Relaxed structures from a DFT study of BCl3 adsorbed on Si(100)-(2×1), with one NH2 and one H on each dimer, and every NH2 on the same side of the row

They can include metastable forms and reference structures, such as a clean host or a free molecule. Learned potentials proposed many of the starting structures, and made any amorphous part.

A slab (BCl3H28N4Si56), relaxed in r2SCAN+rVV10 with the first 32 atoms held:
92
Lattice="10.8715 0 0 0 10.8715 0 0 0 32" pbc="T T F"
H 0.806 0.806 5.006
H 6.239 0.804 5
H 1.912 1.912 5.006
H 7.35 1.914 5
H 3.524 3.524 5.006
H 8.957 3.522 5
H 4.63 4.63 5.006
H 10.068 4.632 5
H 0.804 6.239 5
H 6.242 6.242 5.006
H 7.348 7.348 5.006
H 1.914 7.35 5
H 3.522 8.957 5
H 8.959 8.959 5.006
H 4.632 10.068 5
H 10.066 10.066 5.006
Si 0 0 5.928
Si 5.436 0 5.928
Si 2.718 2.718 5.928
Si 8.154 2.718 5.928
Si 0 5.436 5.928
Si 5.436 5.436 5.928
Si 2.718 8.154 5.928
Si 8.154 8.154 5.928
Si 4.077 1.359 7.287
Si 9.513 1.359 7.287
Si 1.359 4.077 7.287
Si 6.795 4.077 7.287
Si 4.077 6.795 7.287
Si 9.513 6.795 7.287
Si 1.359 9.513 7.287
Si 6.795 9.513 7.287
Si 8.127 0.025 8.642
Si 5.456 2.703 8.644
Si 10.851 2.735 8.641
Si 8.172 5.41 8.646
Si 2.698 5.462 8.642
Si 0.028 8.137 8.642
Si 5.415 8.176 8.643
Si 2.739 10.844 8.65
Si 1.352 1.353 9.926
Si 4.078 4.086 9.925
Si 6.785 6.79 9.925
Si 9.519 9.524 9.913
Si 6.782 1.356 10.078
Si 9.508 4.062 10.075
Si 1.378 6.811 10.076
Si 4.085 9.506 10.088
Si 2.736 2.701 11.225
Si 8.169 8.148 11.216
Si 10.86 0.003 11.259
Si 5.418 5.452 11.268
Si 0.019 5.43 11.433
Si 5.43 0.001 11.492
Si 8.148 2.693 11.479
Si 2.74 8.155 11.507
Si 1.438 4.007 12.668
Si 6.714 4.125 12.709
Si 9.475 6.849 12.678
Si 6.902 9.453 12.707
Si 1.312 9.604 12.726
Si 9.554 1.273 12.767
Si 3.982 1.413 12.75
Si 4.124 6.709 12.815
Si 2.132 0.57 13.944
Si 0.448 2.295 13.926
Si 4.931 3.205 13.939
Si 7.7 5.9 13.887
Si 6.027 7.62 13.87
Si 10.423 8.612 13.9
Si 3.191 4.862 13.995
Si 8.702 10.276 13.992
H 5.316 2.872 15.346
H 8.026 5.595 15.317
H 10.765 8.226 15.307
H 2.39 0.262 15.373
N 10.855 2.936 15.465
N 2.661 5.013 15.649
N 5.968 8.085 15.695
N 8.302 10.312 15.692
Cl 5.131 10.723 15.683
Cl 3.191 8.367 15.816
H 0.689 3.489 15.94
H 2.089 5.821 15.865
H 6.863 8.573 15.877
H 7.558 0.046 16.017
H 10.351 2.356 16.119
H 6 7.23 16.251
B 4.85 9.005 16.326
H 9.073 10.309 16.346
H 3.38 4.944 16.358
Cl 5.062 8.939 18.151

A slab (BCl3H28N4Si56), relaxed in r2SCAN+rVV10 with the first 32 atoms held:
92
Lattice="10.8715 0 0 0 10.8715 0 0 0 32" pbc="T T F"
H 0.806 0.806 5.006
H 6.239 0.804 5
H 1.912 1.912 5.006
H 7.35 1.914 5
H 3.524 3.524 5.006
H 8.957 3.522 5
H 4.63 4.63 5.006
H 10.068 4.632 5
H 0.804 6.239 5
H 6.242 6.242 5.006
H 7.348 7.348 5.006
H 1.914 7.35 5
H 3.522 8.957 5
H 8.959 8.959 5.006
H 4.632 10.068 5
H 10.066 10.066 5.006
Si 0 0 5.928
Si 5.436 0 5.928
Si 2.718 2.718 5.928
Si 8.154 2.718 5.928
Si 0 5.436 5.928
Si 5.436 5.436 5.928
Si 2.718 8.154 5.928
Si 8.154 8.154 5.928
Si 4.077 1.359 7.287
Si 9.513 1.359 7.287
Si 1.359 4.077 7.287
Si 6.795 4.077 7.287
Si 4.077 6.795 7.287
Si 9.513 6.795 7.287
Si 1.359 9.513 7.287
Si 6.795 9.513 7.287
Si 8.126 0.025 8.642
Si 5.457 2.703 8.646
Si 10.851 2.736 8.64
Si 8.168 5.411 8.647
Si 2.699 5.462 8.642
Si 0.029 8.136 8.642
Si 5.414 8.177 8.644
Si 2.739 10.843 8.647
Si 1.351 1.349 9.92
Si 4.078 4.087 9.927
Si 6.781 6.79 9.929
Si 9.519 9.522 9.91
Si 6.785 1.357 10.08
Si 9.505 4.062 10.072
Si 1.379 6.811 10.079
Si 4.086 9.511 10.088
Si 2.735 2.692 11.217
Si 8.171 8.147 11.213
Si 10.856 0.006 11.255
Si 5.415 5.453 11.278
Si 0.017 5.426 11.43
Si 5.43 0.005 11.496
Si 8.152 2.694 11.48
Si 2.741 8.164 11.507
Si 1.438 3.998 12.653
Si 6.709 4.119 12.712
Si 9.479 6.851 12.676
Si 6.906 9.454 12.702
Si 1.306 9.605 12.723
Si 9.561 1.277 12.771
Si 3.996 1.434 12.755
Si 4.122 6.723 12.823
Si 2.158 0.555 13.944
Si 0.491 2.269 13.931
Si 4.909 3.244 13.95
Si 7.7 5.901 13.876
Si 6.033 7.629 13.88
Si 10.424 8.611 13.905
Si 3.143 4.914 13.991
Si 8.707 10.277 13.987
H 5.304 2.889 15.346
H 8.037 5.591 15.306
H 10.767 8.232 15.312
H 2.395 0.249 15.379
N 2.444 5.259 15.518
N 0.251 2.806 15.579
Cl 5.16 10.747 15.636
H 10.409 3.507 15.734
N 6.016 8.113 15.7
N 8.306 10.304 15.69
H 1.89 4.528 15.949
Cl 3.251 8.38 15.9
H 6.917 8.602 15.857
H 7.578 0.057 16.017
H 2.857 5.896 16.181
H 0.174 2.091 16.29
H 6.054 7.265 16.267
B 4.916 9.047 16.339
H 9.083 10.296 16.337
Cl 5.192 9.041 18.156

A slab (BCl3H28N4Si56), relaxed in r2SCAN+rVV10 with the first 32 atoms held:
92
Lattice="10.8715 0 0 0 10.8715 0 0 0 32" pbc="T T F"
H 0.806 0.806 5.006
H 6.239 0.804 5
H 1.912 1.912 5.006
H 7.35 1.914 5
H 3.524 3.524 5.006
H 8.957 3.522 5
H 4.63 4.63 5.006
H 10.068 4.632 5
H 0.804 6.239 5
H 6.242 6.242 5.006
H 7.348 7.348 5.006
H 1.914 7.35 5
H 3.522 8.957 5
H 8.959 8.959 5.006
H 4.632 10.068 5
H 10.066 10.066 5.006
Si 0 0 5.928
Si 5.436 0 5.928
Si 2.718 2.718 5.928
Si 8.154 2.718 5.928
Si 0 5.436 5.928
Si 5.436 5.436 5.928
Si 2.718 8.154 5.928
Si 8.154 8.154 5.928
Si 4.077 1.359 7.287
Si 9.513 1.359 7.287
Si 1.359 4.077 7.287
Si 6.795 4.077 7.287
Si 4.077 6.795 7.287
Si 9.513 6.795 7.287
Si 1.359 9.513 7.287
Si 6.795 9.513 7.287
Si 8.127 0.025 8.642
Si 5.457 2.703 8.646
Si 10.851 2.736 8.64
Si 8.169 5.411 8.647
Si 2.699 5.461 8.642
Si 0.03 8.136 8.642
Si 5.414 8.176 8.644
Si 2.74 10.843 8.647
Si 1.351 1.349 9.92
Si 4.078 4.088 9.927
Si 6.781 6.79 9.929
Si 9.52 9.522 9.91
Si 6.785 1.357 10.08
Si 9.506 4.062 10.072
Si 1.38 6.811 10.079
Si 4.087 9.511 10.088
Si 2.736 2.692 11.217
Si 8.172 8.146 11.213
Si 10.857 0.006 11.255
Si 5.416 5.453 11.278
Si 0.018 5.425 11.43
Si 5.431 0.005 11.496
Si 8.152 2.694 11.48
Si 2.742 8.163 11.507
Si 1.439 3.997 12.653
Si 6.71 4.119 12.712
Si 9.48 6.851 12.676
Si 6.907 9.454 12.702
Si 1.307 9.605 12.722
Si 9.563 1.277 12.771
Si 3.998 1.434 12.755
Si 4.124 6.724 12.824
Si 2.161 0.553 13.943
Si 0.494 2.268 13.932
Si 7.701 5.901 13.877
Si 6.035 7.63 13.881
Si 10.426 8.61 13.905
Si 4.91 3.245 13.95
Si 3.144 4.914 13.991
Si 8.709 10.277 13.986
H 5.305 2.89 15.347
H 8.039 5.59 15.306
H 10.769 8.232 15.311
H 2.398 0.247 15.378
N 2.442 5.259 15.517
N 0.258 2.798 15.582
Cl 5.164 10.751 15.64
H 10.402 3.482 15.748
N 6.023 8.117 15.7
N 8.309 10.304 15.689
H 1.884 4.53 15.945
Cl 3.258 8.381 15.901
H 6.923 8.609 15.853
H 7.583 0.058 16.017
H 2.857 5.892 16.183
H 0.209 2.082 16.294
H 6.065 7.271 16.268
B 4.922 9.049 16.34
H 9.087 10.295 16.336
Cl 5.199 9.041 18.158

A slab (H28N4Si56), relaxed in r2SCAN+rVV10 with the first 32 atoms held:
88
Lattice="10.8715 0 0 0 10.8715 0 0 0 28" pbc="T T F"
H 0.806 0.806 5.006
H 6.239 0.804 5
H 1.912 1.912 5.006
H 7.35 1.914 5
H 3.524 3.524 5.006
H 8.957 3.522 5
H 4.63 4.63 5.006
H 10.068 4.632 5
H 0.804 6.239 5
H 6.242 6.242 5.006
H 7.348 7.348 5.006
H 1.914 7.35 5
H 3.522 8.957 5
H 8.959 8.959 5.006
H 4.632 10.068 5
H 10.066 10.066 5.006
Si 0 0 5.928
Si 5.436 0 5.928
Si 2.718 2.718 5.928
Si 8.154 2.718 5.928
Si 0 5.436 5.928
Si 5.436 5.436 5.928
Si 2.718 8.154 5.928
Si 8.154 8.154 5.928
Si 4.077 1.359 7.287
Si 9.513 1.359 7.287
Si 1.359 4.077 7.287
Si 6.795 4.077 7.287
Si 4.077 6.795 7.287
Si 9.513 6.795 7.287
Si 1.359 9.513 7.287
Si 6.795 9.513 7.287
Si 8.131 0.024 8.644
Si 5.46 2.699 8.642
Si 10.848 2.74 8.645
Si 8.175 5.411 8.644
Si 2.696 5.459 8.643
Si 0.024 8.135 8.642
Si 5.413 8.176 8.645
Si 2.739 10.847 8.644
Si 1.356 1.355 9.921
Si 4.082 4.083 9.92
Si 6.792 6.79 9.921
Si 9.518 9.518 9.92
Si 6.796 1.363 10.079
Si 9.509 4.073 10.083
Si 1.361 6.799 10.079
Si 4.073 9.509 10.083
Si 2.734 2.705 11.225
Si 8.17 8.141 11.225
Si 10.87 0.002 11.253
Si 5.434 5.438 11.253
Si 8.157 2.709 11.489
Si 0.005 5.434 11.47
Si 2.721 8.145 11.489
Si 5.44 10.87 11.47
Si 4.004 1.416 12.726
Si 1.44 3.995 12.691
Si 6.73 4.15 12.731
Si 9.44 6.851 12.726
Si 6.876 9.431 12.691
Si 1.294 9.585 12.731
Si 9.579 1.281 12.755
Si 4.144 6.716 12.755
Si 2.198 0.518 13.94
Si 4.933 3.214 13.93
Si 7.634 5.954 13.94
Si 10.368 8.65 13.931
Si 0.492 2.252 13.954
Si 3.206 4.898 13.964
Si 5.928 7.688 13.954
Si 8.642 10.334 13.964
H 2.574 0.15 15.342
H 5.297 2.848 15.339
H 8.01 5.585 15.341
H 10.733 8.284 15.34
N 0.029 2.88 15.502
N 5.463 8.316 15.501
N 2.69 5.136 15.622
N 8.125 10.574 15.621
H 7.453 0.44 15.79
H 2.017 5.873 15.791
H 0.723 3.439 15.983
H 6.157 8.876 15.982
H 10.395 2.294 16.149
H 4.958 7.73 16.149
H 3.41 5.169 16.331
H 8.845 10.608 16.33
